Relaxed surfaces of Zr5C3N2 (R-3m)

Miller indices refer to the conventional cell with roughly a = 3.3 Å, c = 40.4 Å. A slab's termination, or an adsorbate's site, needn't be the most stable one. Unless it was free, the lattice is the bulk crystal's, which may come from another functional.

A (1 0 -1 10) slab (15 C, 10 N and 25 Zr atoms), relaxed in r2SCAN:
50
Lattice="3.2961 0 0 0 16.5035 0 0 0 24.3832" pbc="T T F"
C 0 6.653 7.501
N 0 0.011 7.596
C 0 3.262 7.56
Zr 1.648 4.983 7.599
Zr 1.648 8.271 7.616
N 0 9.973 7.583
C 0 13.219 7.571
Zr 1.648 1.678 7.666
Zr 1.648 11.594 7.673
Zr 1.648 14.87 7.654
N 1.648 1.672 9.79
C 1.648 4.945 9.828
C 1.648 8.31 9.797
N 1.648 11.579 9.797
C 1.648 14.875 9.839
Zr 0 3.359 9.89
Zr 0 6.628 9.884
Zr 0 9.897 9.902
Zr 0 13.26 9.923
Zr 0 16.498 9.918
C 0 0.023 12.192
Zr 1.648 1.65 12.19
N 0 3.325 12.175
Zr 1.648 4.993 12.181
C 0 6.59 12.197
Zr 1.648 8.275 12.192
C 0 9.96 12.186
Zr 1.648 11.556 12.202
N 0 13.225 12.208
Zr 1.648 14.899 12.194
Zr 0 0.051 14.466
C 1.648 1.674 14.544
Zr 0 3.289 14.461
Zr 0 6.652 14.481
Zr 0 9.921 14.499
Zr 0 13.19 14.493
N 1.648 4.97 14.586
C 1.648 8.24 14.586
C 1.648 11.604 14.555
N 1.648 14.877 14.593
Zr 1.648 1.679 16.729
Zr 1.648 4.955 16.71
Zr 1.648 14.871 16.718
N 0 0.034 16.788
C 0 3.33 16.813
N 0 6.576 16.8
Zr 1.648 8.278 16.767
Zr 1.648 11.566 16.784
C 0 13.287 16.823
C 0 9.896 16.882
